Relaxed structures: P41212 Ti5Si4(001) on Cmcm SrSn(111)

3 cells of Ti5Si4(001) on 3 of SrSn(111), with [100] along [1-10]; the film is strained by −0.7% and −4.1% in the plane and +1.3% along its normal. The learned potential PET-MAD placed the film on the substrate, for up to three pairs of terminations. DFT then relaxed up to 6 Å on each side of the interface, with the rest of the substrate held and the rest of the film rigid, and the same atoms of each slab alone.

The interface (48 Si, 24 Sn, 24 Sr and 60 Ti atoms), relaxed in r2SCAN+rVV10:
156
Lattice="6.5448 0 0 -0.6517 19.4654 0 0 0 38.4" pbc="T T F"
Sn 5.714 4.007 7.199
Sn 1.134 10.495 7.199
Sn 3.098 16.984 7.199
Sr 5.373 0.585 7.339
Sr 0.792 7.074 7.339
Sr 2.757 13.562 7.339
Sr 2.384 3.188 8.024
Sr 4.349 9.676 8.024
Sr -0.232 16.165 8.024
Sn 4.084 6.199 8.163
Sn 6.049 12.687 8.163
Sn 1.468 19.175 8.163
Sn 3.76 0.781 10.377
Sn 5.725 7.269 10.377
Sn 1.144 13.758 10.377
Sr 5.449 3.832 10.586
Sr 0.869 10.321 10.586
Sr 2.833 16.809 10.586
Sr 2.412 6.348 11.296
Sr 4.376 12.837 11.296
Sr -0.204 19.325 11.296
Sn 2.106 2.922 11.494
Sn 4.071 9.411 11.494
Sn -0.51 15.899 11.494
Sn 5.784 10.437 13.617
Sn 1.161 17.021 13.612
Sn 3.763 3.99 13.677
Sr 3.329 0.577 13.848
Sr 0.954 13.518 13.768
Sr 5.429 6.977 14.069
Sr 4.422 16.027 14.35
Sr 0.399 3.128 14.598
Sr 2.423 9.617 14.585
Sn 5.891 19.163 14.623
Sn 4.17 12.642 14.707
Sn 2.114 6.177 14.759
Sn -0.305 13.564 16.826
Sr 5.457 10.225 16.93
Sr 1.205 16.637 16.987
Sn 1.328 0.505 17.119
Sr 3.201 3.929 17.167
Sn 4.573 16.198 17.506
Sr 3.891 19.412 17.684
Sr 2.986 13.378 17.882
Sn 6.344 2.823 18.016
Sn 5.077 7.128 18.138
Sr 1.875 7.208 18.105
Sn 2.058 10.294 18.151
Si 5.716 14.436 19.387
Ti -0.026 5.115 19.512
Ti 0.027 12.036 19.498
Ti -0.465 17.944 19.553
Ti 4.263 9.517 20.038
Si 2.438 4.71 20.104
Si 6.343 0.942 20.229
Ti 4.543 2.913 20.208
Ti 3.931 16.12 20.171
Si 1.91 17.72 20.167
Si 2.484 11.679 20.339
Si 6.239 7.662 20.47
Ti 4.31 6.149 20.898
Ti 1.124 9.587 20.947
Ti 1.103 2.858 21.073
Ti 4.526 12.981 21.115
Ti 0.596 15.686 21.121
Ti 3.842 19.051 21.081
Si 3.12 1.597 21.737
Si 2.967 8.128 21.674
Si 5.629 10.855 21.694
Si 5.75 4.336 21.813
Si 2.751 14.636 21.755
Si 5.309 17.248 21.867
Ti 1.101 6.182 22.054
Ti 0.61 19.149 22.093
Ti 0.872 12.729 22.207
Ti 3.163 10.584 22.546
Ti 3.267 4.069 22.559
Ti 2.793 17.069 22.621
Ti 5.446 1.99 23.03
Ti 5.271 8.505 22.974
Ti 5.012 15 23.172
Si 3.395 6.514 23.338
Si 3.564 0.015 23.409
Si 0.663 10.398 23.437
Si 3.206 12.992 23.386
Si 0.815 3.901 23.499
Si 0.369 16.859 23.542
Ti 2.233 2.018 24.096
Ti 5.373 5.267 24.133
Ti 2.054 8.497 24.06
Ti 5.199 11.743 24.112
Ti 1.811 14.966 24.094
Ti 4.918 18.244 24.15
Si 0.12 7.183 24.738
Si 0.33 0.678 24.752
Si -0.091 13.643 24.789
Si 4.144 3.293 24.889
Si 3.953 9.771 24.878
Si 3.683 16.276 24.921
Ti 2.129 5.215 25.287
Ti 1.912 11.703 25.287
Ti 1.695 18.191 25.287
Ti 4.426 0.866 25.672
Ti 4.208 7.354 25.672
Ti 3.991 13.843 25.672
Ti -0.055 2.974 26.066
Ti -0.272 9.463 26.066
Ti -0.49 15.951 26.066
Si 1.975 1.044 26.434
Si 1.758 7.533 26.434
Si 1.54 14.021 26.434
Si 4.471 4.919 26.581
Si 4.254 11.408 26.581
Si 4.037 17.896 26.581
Ti 3.176 2.981 27.235
Ti -0.204 6.263 27.186
Ti 2.958 9.47 27.235
Ti -0.422 12.752 27.186
Ti 2.741 15.958 27.235
Ti -0.639 19.24 27.186
Si 1.218 4.318 27.823
Si 1 10.806 27.823
Si 0.783 17.294 27.823
Si 5.241 1.715 27.955
Si 5.024 8.203 27.955
Si 4.807 14.691 27.955
Ti 3.087 6.275 28.281
Ti 2.87 12.763 28.281
Ti 2.653 19.252 28.281
Ti 1.133 1.875 28.741
Ti 0.916 8.363 28.741
Ti 0.699 14.851 28.741
Ti 5.469 3.996 29.284
Ti 5.252 10.484 29.284
Ti 5.035 16.973 29.284
Si 0.74 5.894 29.524
Si 0.523 12.382 29.524
Si 0.306 18.871 29.524
Si 3.61 2.113 29.592
Si 3.393 8.601 29.592
Si 3.176 15.09 29.592
Ti 2.153 3.975 30.232
Ti 1.936 10.464 30.232
Ti 1.719 16.952 30.232
Ti 5.611 0.775 30.296
Ti 5.394 7.263 30.296
Ti 5.177 13.752 30.296
Si 3.922 5.46 30.86
Si 3.704 11.949 30.86
Si 3.487 18.437 30.86
Ti 2.281 0.735 31.125
Ti 2.063 7.224 31.125
Ti 1.846 13.712 31.125
Si 0.444 2.551 31.245
Si 0.226 9.039 31.245
Si 0.009 15.528 31.245

The strained slab of P41212 Ti5Si4(001) alone (48 Si and 60 Ti atoms), relaxed in r2SCAN+rVV10:
108
Lattice="6.5448 0 0 -0.6517 19.4654 0 0 0 25.6" pbc="T T F"
Ti 0.056 5.134 6.969
Ti -0.161 11.622 6.969
Ti -0.378 18.11 6.969
Si 2.526 4.743 7.395
Si 2.309 11.231 7.395
Si 2.091 17.72 7.395
Si 6.35 1.117 7.632
Ti 4.543 3.015 7.566
Si 6.132 7.606 7.632
Ti 4.326 9.504 7.566
Si 5.915 14.094 7.632
Ti 4.108 15.992 7.566
Ti 4.33 6.121 8.371
Ti 4.113 12.609 8.371
Ti 3.896 19.098 8.371
Ti 1.174 2.927 8.481
Ti 0.957 9.415 8.481
Ti 0.74 15.904 8.481
Si 3.18 1.621 9.088
Si 2.963 8.11 9.088
Si 2.746 14.598 9.088
Si 5.792 4.337 9.201
Si 5.575 10.825 9.201
Si 5.358 17.313 9.201
Ti 1.1 6.196 9.369
Ti 0.882 12.685 9.369
Ti 0.665 19.173 9.369
Ti 3.298 4.076 9.937
Ti 3.081 10.565 9.937
Ti 2.864 17.053 9.937
Ti 5.479 1.997 10.402
Ti 5.262 8.485 10.402
Ti 5.045 14.973 10.402
Si 3.599 0.014 10.741
Si 3.382 6.503 10.741
Si 3.165 12.991 10.741
Si 0.837 3.921 10.89
Si 0.62 10.409 10.89
Si 0.402 16.897 10.89
Ti 2.256 2.014 11.441
Ti 2.039 8.502 11.441
Ti 1.822 14.991 11.441
Ti 5.379 5.276 11.509
Ti 5.162 11.764 11.509
Ti 4.945 18.253 11.509
Si 0.342 0.693 12.13
Si 0.125 7.181 12.13
Si -0.092 13.669 12.13
Si 4.154 3.295 12.258
Si 3.937 9.784 12.258
Si 3.72 16.272 12.258
Ti 2.136 5.222 12.654
Ti 1.919 11.711 12.654
Ti 1.702 18.199 12.654
Ti 4.433 0.874 13.039
Ti 4.216 7.362 13.039
Ti 3.999 13.851 13.039
Ti -0.048 2.982 13.432
Ti -0.265 9.471 13.432
Ti -0.482 15.959 13.432
Si 1.982 1.052 13.8
Si 1.765 7.541 13.8
Si 1.548 14.029 13.8
Si 4.478 4.927 13.947
Si 4.261 11.415 13.947
Si 4.044 17.904 13.947
Ti 3.183 2.989 14.602
Ti -0.197 6.271 14.552
Ti 2.966 9.478 14.602
Ti -0.414 12.759 14.552
Ti 2.748 15.966 14.602
Ti -0.632 19.248 14.552
Si 1.225 4.325 15.189
Si 1.008 10.814 15.189
Si 0.79 17.302 15.189
Si 5.249 1.722 15.321
Si 5.032 8.211 15.321
Si 4.814 14.699 15.321
Ti 3.094 6.282 15.647
Ti 2.877 12.771 15.647
Ti 2.66 19.259 15.647
Ti 1.141 1.882 16.108
Ti 0.923 8.371 16.108
Ti 0.706 14.859 16.108
Ti 5.476 4.003 16.65
Ti 5.259 10.492 16.65
Ti 5.042 16.98 16.65
Si 0.748 5.902 16.891
Si 0.53 12.39 16.891
Si 0.313 18.879 16.891
Si 3.617 2.121 16.958
Si 3.4 8.609 16.958
Si 3.183 15.098 16.958
Ti 2.161 3.983 17.599
Ti 1.944 10.471 17.599
Ti 1.726 16.96 17.599
Ti 5.619 0.782 17.662
Ti 5.402 7.271 17.662
Ti 5.184 13.759 17.662
Si 3.929 5.468 18.226
Si 3.712 11.956 18.226
Si 3.494 18.445 18.226
Ti 2.288 0.743 18.491
Ti 2.071 7.232 18.491
Ti 1.853 13.72 18.491
Si 0.451 2.558 18.611
Si 0.234 9.047 18.611
Si 0.017 15.535 18.611

The interface (48 Si, 24 Sn, 24 Sr and 60 Ti atoms), relaxed in r2SCAN+rVV10:
156
Lattice="6.5448 0 0 -0.6517 19.4654 0 0 0 38.4" pbc="T T F"
Sn 5.714 4.007 7.16
Sn 1.134 10.495 7.16
Sn 3.098 16.984 7.16
Sr 5.373 0.585 7.3
Sr 0.792 7.074 7.3
Sr 2.757 13.562 7.3
Sr 2.384 3.188 7.986
Sr 4.349 9.676 7.986
Sr -0.232 16.165 7.986
Sn 4.084 6.199 8.124
Sn 6.049 12.687 8.124
Sn 1.468 19.175 8.124
Sn 3.76 0.781 10.339
Sn 5.725 7.269 10.339
Sn 1.144 13.758 10.339
Sr 5.449 3.832 10.548
Sr 0.869 10.321 10.548
Sr 2.833 16.809 10.548
Sr 2.412 6.348 11.258
Sr 4.376 12.837 11.258
Sr -0.204 19.325 11.258
Sn 2.106 2.922 11.456
Sn 4.071 9.411 11.456
Sn -0.51 15.899 11.456
Sn 1.218 16.979 13.543
Sn 3.782 3.972 13.595
Sn 5.713 10.456 13.689
Sr 3.41 0.574 13.754
Sr 0.833 13.508 13.798
Sr 5.362 6.992 13.984
Sr 0.455 3.104 14.4
Sr 2.378 9.509 14.414
Sn 2.042 6.096 14.542
Sr 4.377 16.019 14.522
Sn -0.514 19.095 14.603
Sn 4.005 12.586 14.805
Sn 5.837 13.839 16.752
Sr 0.841 16.806 16.92
Sn 1.715 0.73 17.08
Sr 3.59 3.819 17.162
Sr 5.385 10.443 17.348
Sr 4.226 19.266 17.288
Sn 0.029 2.949 17.642
Sr 0.948 6.004 17.637
Sn 4.363 7.212 17.63
Sn 2.049 9.023 17.584
Sr 2.238 12.663 17.865
Sn 4.074 16.012 18.335
Si 1.875 3.192 19.689
Ti 5.987 14.293 19.666
Si 1.438 16.086 19.749
Ti 0.047 1.188 19.794
Ti -0.156 8.007 19.758
Si 1.632 10.027 19.852
Si 4.61 5.991 19.98
Si 4.311 12.425 20.119
Si 4.151 18.92 20.223
Ti 3.013 7.92 20.322
Ti 3.232 1.28 20.502
Ti -0.464 17.486 20.492
Ti -0.097 4.495 20.568
Ti 2.869 14.318 20.636
Ti 6.171 11.069 20.749
Si 5.159 2.602 21.32
Si 1.218 6.494 21.284
Si 4.91 9.144 21.358
Si 0.939 13.023 21.366
Si 4.752 15.669 21.412
Si 0.786 19.417 21.436
Ti 3.178 4.595 21.673
Ti 2.945 11.125 21.832
Ti 2.718 17.535 21.764
Ti 1.088 2.44 22.111
Ti 0.859 8.951 22.137
Ti 0.655 15.439 22.168
Ti 5.627 0.336 22.648
Ti 5.408 6.832 22.561
Ti 5.146 13.35 22.617
Si 3.513 2.267 22.915
Si 3.274 8.746 22.918
Si 0.838 4.88 22.972
Si 3.095 15.272 22.984
Si 0.59 11.388 23.093
Si 0.389 17.839 23.057
Ti 5.5 3.549 23.683
Ti 2.087 6.812 23.749
Ti 5.26 10.024 23.718
Ti 2.315 0.335 23.78
Ti 1.886 13.328 23.754
Ti 5.076 16.526 23.756
Si 4.061 5.481 24.277
Si 3.834 11.972 24.311
Si 3.612 18.451 24.3
Si 0.3 1.638 24.468
Si 0.075 8.103 24.461
Si -0.14 14.596 24.479
Ti 2.183 3.566 24.779
Ti 1.963 10.044 24.809
Ti 1.733 16.546 24.834
Ti 4.368 1.447 25.251
Ti 4.151 7.936 25.251
Ti 3.934 14.424 25.251
Ti -0.175 5.794 25.657
Ti -0.392 12.283 25.657
Ti -0.609 18.771 25.657
Si 4.482 3.88 26.03
Si 4.265 10.368 26.03
Si 4.048 16.857 26.03
Si 1.9 1.248 26.199
Si 1.683 7.736 26.199
Si 1.466 14.225 26.199
Ti 3.128 5.858 26.706
Ti 2.911 12.346 26.706
Ti 2.694 18.834 26.706
Ti -0.084 2.62 26.772
Ti -0.301 9.109 26.772
Ti -0.518 15.597 26.772
Si 1.214 4.516 27.412
Si 0.997 11.004 27.412
Si 0.78 17.492 27.412
Si 5.264 0.603 27.539
Si 5.047 7.092 27.539
Si 4.83 13.58 27.539
Ti 3.243 2.576 27.906
Ti 3.025 9.065 27.906
Ti 2.808 15.553 27.906
Ti 5.316 4.696 28.333
Ti 5.099 11.184 28.333
Ti 4.881 17.672 28.333
Ti 1.052 0.303 28.795
Ti 0.835 6.792 28.795
Ti 0.618 13.28 28.795
Si 5.576 2.269 29.144
Si 2.829 4.941 29.055
Si 5.359 8.758 29.144
Si 2.611 11.43 29.055
Si 5.142 15.246 29.144
Si 2.394 17.918 29.055
Ti 4.39 0.27 29.941
Ti 0.954 3.549 29.853
Ti 4.173 6.759 29.941
Ti 0.737 10.037 29.853
Ti 3.956 13.247 29.941
Ti 0.52 16.526 29.853
Si 2.471 1.706 30.485
Si 2.253 8.195 30.485
Si 2.036 14.683 30.485
Ti 4.145 3.64 30.691
Ti 3.928 10.129 30.691
Ti 3.711 16.617 30.691
Si 6.088 5.382 30.809
Si 5.87 11.871 30.809
Si 5.653 18.359 30.809
Ti 2.001 5.755 31.295
Ti 1.784 12.243 31.295
Ti 1.566 18.732 31.295

The strained slab of P41212 Ti5Si4(001) alone (48 Si and 60 Ti atoms), relaxed in r2SCAN+rVV10:
108
Lattice="6.5448 0 0 -0.6517 19.4654 0 0 0 25.6" pbc="T T F"
Si 1.801 3.147 6.937
Si 1.584 9.636 6.937
Si 1.367 16.124 6.937
Ti 0.042 1.297 7.075
Ti -0.175 7.786 7.075
Ti -0.393 14.274 7.075
Si 4.603 5.993 7.332
Si 4.386 12.481 7.332
Si 4.169 18.969 7.332
Ti 3.221 1.309 7.802
Ti 3.004 7.798 7.802
Ti 2.787 14.286 7.802
Ti -0.056 4.51 7.864
Ti -0.273 10.999 7.864
Ti -0.49 17.487 7.864
Si 5.153 2.636 8.617
Si 4.936 9.124 8.617
Si 4.718 15.613 8.617
Si 1.2 6.452 8.699
Si 0.982 12.94 8.699
Si 0.765 19.429 8.699
Ti 3.138 4.551 8.926
Ti 2.921 11.04 8.927
Ti 2.704 17.528 8.926
Ti 1.076 2.42 9.439
Ti 0.859 8.909 9.439
Ti 0.641 15.397 9.439
Ti 5.61 0.331 9.903
Ti 5.393 6.819 9.903
Ti 5.175 13.308 9.903
Si 3.513 2.251 10.21
Si 3.296 8.739 10.21
Si 3.078 15.228 10.21
Si 0.83 4.847 10.332
Si 0.613 11.336 10.332
Si 0.396 17.824 10.332
Ti 5.495 3.52 10.997
Ti 5.278 10.008 10.997
Ti 5.06 16.497 10.997
Ti 2.317 0.314 11.06
Ti 2.099 6.803 11.06
Ti 1.882 13.291 11.06
Si 4.051 5.447 11.571
Si 3.834 11.936 11.571
Si 3.616 18.424 11.571
Si 0.295 1.601 11.755
Si 0.078 8.09 11.755
Si -0.139 14.578 11.755
Ti 2.178 3.535 12.098
Ti 1.961 10.023 12.098
Ti 1.743 16.512 12.098
Ti 4.369 1.424 12.535
Ti 4.152 7.912 12.535
Ti 3.935 14.401 12.535
Ti -0.173 5.771 12.94
Ti -0.391 12.259 12.94
Ti -0.608 18.748 12.94
Si 4.483 3.857 13.314
Si 4.266 10.345 13.314
Si 4.049 16.833 13.314
Si 1.902 1.224 13.483
Si 1.684 7.713 13.483
Si 1.467 14.201 13.483
Ti 3.13 5.834 13.99
Ti 2.912 12.323 13.99
Ti 2.695 18.811 13.99
Ti -0.083 2.597 14.056
Ti -0.3 9.086 14.056
Ti -0.517 15.574 14.056
Si 1.216 4.492 14.695
Si 0.998 10.981 14.695
Si 0.781 17.469 14.695
Si 5.266 0.58 14.822
Si 5.049 7.069 14.822
Si 4.831 13.557 14.822
Ti 3.244 2.553 15.189
Ti 3.027 9.042 15.189
Ti 2.809 15.53 15.189
Ti 5.317 4.672 15.616
Ti 5.1 11.161 15.616
Ti 4.883 17.649 15.616
Ti 1.054 0.28 16.078
Ti 0.836 6.769 16.078
Ti 0.619 13.257 16.078
Si 2.83 4.918 16.339
Si 2.613 11.407 16.339
Si 2.396 17.895 16.339
Si 5.578 2.246 16.427
Si 5.361 8.734 16.427
Si 5.143 15.223 16.427
Ti 0.956 3.526 17.136
Ti 0.738 10.014 17.136
Ti 0.521 16.502 17.136
Ti 4.391 0.247 17.225
Ti 4.174 6.735 17.225
Ti 3.957 13.224 17.225
Si 2.472 1.683 17.768
Si 2.255 8.172 17.768
Si 2.037 14.66 17.768
Ti 4.147 3.617 17.974
Ti 3.929 10.106 17.974
Ti 3.712 16.594 17.974
Si 6.089 5.359 18.092
Si 5.872 11.848 18.092
Si 5.654 18.336 18.092
Ti 2.002 5.732 18.578
Ti 1.785 12.22 18.578
Ti 1.568 18.709 18.578

The interface (48 Si, 24 Sn, 24 Sr and 60 Ti atoms), relaxed in r2SCAN+rVV10:
156
Lattice="6.5448 0 0 -0.6517 19.4654 0 0 0 38.4" pbc="T T F"
Sn 5.714 4.007 7.25
Sn 1.134 10.495 7.25
Sn 3.098 16.984 7.25
Sr 5.373 0.585 7.39
Sr 0.792 7.074 7.39
Sr 2.757 13.562 7.39
Sr 2.384 3.188 8.076
Sr 4.349 9.676 8.076
Sr -0.232 16.165 8.076
Sn 4.084 6.199 8.214
Sn 6.049 12.687 8.214
Sn 1.468 19.175 8.214
Sn 3.76 0.781 10.429
Sn 5.725 7.269 10.429
Sn 1.144 13.758 10.429
Sr 5.449 3.832 10.638
Sr 0.869 10.321 10.638
Sr 2.833 16.809 10.638
Sr 2.412 6.348 11.348
Sr 4.376 12.837 11.348
Sr -0.204 19.325 11.348
Sn 2.106 2.922 11.546
Sn 4.071 9.411 11.546
Sn -0.51 15.899 11.546
Sn 3.85 4.033 13.548
Sn 5.823 10.48 13.74
Sr 3.293 0.549 13.822
Sn 1.069 16.965 13.768
Sr 0.879 13.545 13.948
Sr 5.457 7.008 14.082
Sr 0.475 3.173 14.536
Sr 2.565 9.536 14.625
Sr 4.283 16.053 14.585
Sn 5.839 19.149 14.65
Sn 2.095 6.108 14.688
Sn 4.173 12.658 14.85
Sr 3.602 3.831 16.783
Sn 1.44 0.821 16.914
Sn 5.949 13.569 17.089
Sr 6.138 10.232 17.229
Sr 4.617 0.27 17.417
Sr 0.149 17.019 17.507
Sn 5.394 6.73 17.629
Sn 3.22 16.605 17.757
Sr 2.649 13.306 17.866
Sr 2.132 6.663 18.046
Sn 2.785 9.98 18.006
Sn 0.642 3.31 18.367
Si 4.815 2.672 19.287
Si 4.724 15.376 19.349
Si 4.591 8.798 19.384
Ti 0.472 0.679 19.856
Ti -0.138 13.576 19.934
Ti 4.676 5.165 20.031
Ti 4.408 11.435 20.047
Ti 0.015 7.29 20.14
Ti 4.241 17.902 20.079
Ti 2.603 2.92 20.612
Ti 2.275 15.78 20.648
Si 4.572 0.852 20.703
Si 0.316 11.236 20.675
Si 0.132 17.801 20.74
Si 0.485 4.882 20.797
Ti 2.336 9.307 20.767
Si 4.044 13.833 20.965
Si 4.178 7.436 21.224
Ti 2.039 19.073 21.65
Ti 5.803 2.87 21.684
Ti 2.351 6.068 21.729
Ti 5.562 9.389 21.708
Ti 2.156 12.537 21.651
Ti 5.393 15.846 21.705
Si 1.242 1.54 22.248
Si 0.791 14.495 22.261
Si 3.828 4.224 22.374
Si 0.957 8.024 22.386
Si 3.601 10.722 22.404
Si 3.405 17.188 22.395
Ti 5.261 19.109 22.721
Ti 5.666 6.137 22.84
Ti 5.473 12.603 22.753
Ti 1.339 3.987 23.167
Ti 1.115 10.489 23.184
Ti 0.93 16.965 23.153
Ti 3.54 1.906 23.626
Ti 3.302 8.391 23.637
Ti 3.106 14.864 23.6
Si 1.416 6.416 24.037
Si 1.209 12.913 23.986
Si 1.004 19.397 23.969
Si 5.421 3.81 24.114
Si 5.198 10.318 24.124
Si 5.004 16.808 24.113
Ti 0.303 1.917 24.655
Ti 3.428 5.165 24.725
Ti 0.073 8.434 24.721
Ti 3.202 11.665 24.729
Ti -0.133 14.904 24.665
Ti 2.997 18.148 24.717
Si 4.935 0.59 25.362
Si 4.718 7.078 25.362
Si 4.501 13.566 25.362
Si 2.208 3.188 25.507
Si 1.991 9.676 25.507
Si 1.773 16.164 25.507
Ti 0.173 5.128 25.892
Ti -0.044 11.616 25.892
Ti -0.261 18.105 25.892
Ti 2.472 0.776 26.268
Ti 2.255 7.264 26.268
Ti 2.038 13.753 26.268
Ti 4.546 2.905 26.664
Ti 4.329 9.394 26.664
Ti 4.112 15.882 26.664
Si 0.015 0.976 27.026
Si -0.202 7.465 27.026
Si -0.419 13.953 27.026
Si 2.545 4.821 27.173
Si 2.328 11.309 27.173
Si 2.111 17.798 27.173
Ti 4.398 6.193 27.817
Ti 4.181 12.681 27.817
Ti 3.964 19.169 27.817
Ti 1.221 2.893 27.872
Ti 1.004 9.382 27.872
Ti 0.787 15.87 27.872
Si 5.805 4.246 28.451
Si 5.588 10.735 28.451
Si 5.371 17.223 28.451
Si 3.272 1.637 28.576
Si 3.055 8.125 28.576
Si 2.838 14.614 28.576
Ti 1.141 6.181 28.794
Ti 0.923 12.669 28.794
Ti 0.706 19.158 28.794
Ti 5.706 1.819 29.358
Ti 5.489 8.308 29.358
Ti 5.272 14.796 29.358
Ti 3.473 3.983 29.686
Ti 3.256 10.471 29.686
Ti 3.038 16.96 29.686
Si 5.475 5.865 30.214
Si 5.258 12.353 30.214
Si 5.04 18.841 30.214
Si 1.61 1.875 30.294
Si 1.393 8.364 30.294
Si 1.175 14.852 30.294
Ti 0.209 3.82 30.822
Ti -0.008 10.309 30.822
Ti -0.226 16.797 30.822
Ti 3.747 0.713 30.882
Ti 3.53 7.201 30.882
Ti 3.313 13.69 30.882
Si 1.922 5.457 31.197
Si 1.705 11.946 31.197
Si 1.487 18.434 31.197

The strained slab of P41212 Ti5Si4(001) alone (48 Si and 60 Ti atoms), relaxed in r2SCAN+rVV10:
108
Lattice="6.5448 0 0 -0.6517 19.4654 0 0 0 25.6" pbc="T T F"
Si 4.99 2.425 6.867
Si 4.772 8.913 6.866
Si 4.552 15.399 6.866
Ti 0.292 0.712 7.58
Ti 4.595 4.994 7.623
Ti 0.074 7.2 7.58
Ti 4.377 11.482 7.623
Ti -0.144 13.689 7.58
Ti 4.161 17.969 7.623
Si 0.488 4.776 8.238
Si 0.27 11.265 8.237
Si 0.054 17.753 8.237
Ti 2.687 2.845 8.322
Ti 2.47 9.334 8.322
Ti 2.252 15.822 8.323
Si 4.47 0.891 8.566
Si 4.252 7.38 8.568
Si 4.035 13.868 8.57
Ti 2.374 6.031 9.214
Ti 2.157 12.519 9.215
Ti 1.941 19.008 9.215
Ti 5.803 2.861 9.312
Ti 5.586 9.35 9.312
Ti 5.369 15.839 9.311
Si 1.218 1.512 9.851
Si 1.001 8 9.851
Si 0.784 14.489 9.851
Si 3.848 4.238 9.976
Si 3.631 10.726 9.976
Si 3.414 17.215 9.976
Ti 5.689 6.122 10.336
Ti 5.472 12.61 10.336
Ti 5.254 19.098 10.336
Ti 1.359 3.971 10.723
Ti 1.141 10.46 10.723
Ti 0.924 16.948 10.723
Ti 3.552 1.873 11.168
Ti 3.335 8.362 11.168
Ti 3.118 14.85 11.168
Si 1.44 6.401 11.555
Si 1.223 12.89 11.555
Si 1.006 19.378 11.555
Si 5.436 3.811 11.701
Si 5.218 10.3 11.701
Si 5.001 16.788 11.701
Ti 0.317 1.914 12.243
Ti 0.1 8.402 12.243
Ti -0.118 14.891 12.243
Ti 3.438 5.164 12.298
Ti 3.221 11.652 12.299
Ti 3.004 18.141 12.298
Si 4.954 0.577 12.926
Si 4.737 7.065 12.926
Si 4.519 13.554 12.926
Si 2.226 3.175 13.071
Si 2.009 9.663 13.071
Si 1.792 16.152 13.071
Ti 0.192 5.115 13.455
Ti -0.025 11.603 13.455
Ti -0.243 18.092 13.455
Ti 2.491 0.763 13.832
Ti 2.273 7.252 13.832
Ti 2.056 13.74 13.832
Ti 4.565 2.893 14.228
Ti 4.347 9.381 14.228
Ti 4.13 15.869 14.228
Si 0.034 0.963 14.589
Si -0.184 7.452 14.589
Si -0.401 13.94 14.589
Si 2.564 4.808 14.737
Si 2.346 11.296 14.737
Si 2.129 17.785 14.737
Ti 1.24 2.88 15.436
Ti 4.417 6.18 15.38
Ti 1.022 9.369 15.436
Ti 4.199 12.668 15.38
Ti 0.805 15.857 15.436
Ti 3.982 19.157 15.38
Si 5.824 4.233 16.015
Si 5.607 10.722 16.015
Si 5.389 17.21 16.015
Si 3.291 1.624 16.139
Si 3.073 8.113 16.139
Si 2.856 14.601 16.139
Ti 1.159 6.168 16.358
Ti 0.942 12.657 16.358
Ti 0.725 19.145 16.358
Ti 5.725 1.807 16.922
Ti 5.507 8.295 16.922
Ti 5.29 14.783 16.922
Ti 3.491 3.97 17.249
Ti 3.274 10.458 17.249
Ti 3.057 16.947 17.249
Si 5.493 5.852 17.777
Si 5.276 12.34 17.777
Si 5.059 18.829 17.777
Si 1.628 1.862 17.857
Si 1.411 8.351 17.857
Si 1.194 14.839 17.857
Ti 3.766 0.7 18.445
Ti 0.227 3.807 18.386
Ti 3.548 7.188 18.445
Ti 0.01 10.296 18.386
Ti 3.331 13.677 18.445
Ti -0.207 16.784 18.386
Si 1.94 5.445 18.76
Si 1.723 11.933 18.76
Si 1.506 18.422 18.76
